Relaxed crystal structures

MgBePb2As4 (I-4), relaxed in r2SCAN+rVV10:
{"group": "I-4", "cell": {"a": 5.859, "c": 12.028}, "sites": [["Mg", "2a", 0, 0, 0], ["Be", "2c", 0, 0.5, 0.25], ["Pb", "2b", 0, 0, 0.5], ["Pb", "2d", 0, 0.5, 0.75], ["As", "8g", 0.2071, 0.2746, 0.1344]]}

MgBeGe2As4 (I-4), relaxed in r2SCAN+rVV10:
{"group": "I-4", "cell": {"a": 5.618, "c": 11.139}, "sites": [["Mg", "2a", 0, 0, 0], ["Be", "2c", 0, 0.5, 0.25], ["Ge", "2b", 0, 0, 0.5], ["Ge", "2d", 0, 0.5, 0.75], ["As", "8g", 0.2468, 0.2717, 0.1337]]}

CaBeSn2As4 (I-4), relaxed in r2SCAN+rVV10:
{"group": "I-4", "cell": {"a": 5.933, "c": 12.054}, "sites": [["Ca", "2a", 0, 0, 0], ["Be", "2c", 0, 0.5, 0.25], ["Sn", "2b", 0, 0, 0.5], ["Sn", "2d", 0, 0.5, 0.75], ["As", "8g", 0.2381, 0.2878, 0.1409]]}

MgBeSn2Sb4 (I-4), relaxed in r2SCAN+rVV10:
{"group": "I-4", "cell": {"a": 6.249, "c": 12.674}, "sites": [["Mg", "2a", 0, 0, 0], ["Be", "2c", 0, 0.5, 0.25], ["Sn", "2b", 0, 0, 0.5], ["Sn", "2d", 0, 0.5, 0.75], ["Sb", "8g", 0.2217, 0.2723, 0.1337]]}

CaMgSn2As4 (I-4), relaxed in r2SCAN+rVV10:
{"group": "I-4", "cell": {"a": 6.391, "c": 11.499}, "sites": [["Ca", "2a", 0, 0, 0], ["Mg", "2c", 0, 0.5, 0.25], ["Sn", "2b", 0, 0, 0.5], ["Sn", "2d", 0, 0.5, 0.75], ["As", "8g", 0.2693, 0.2644, 0.1319]]}
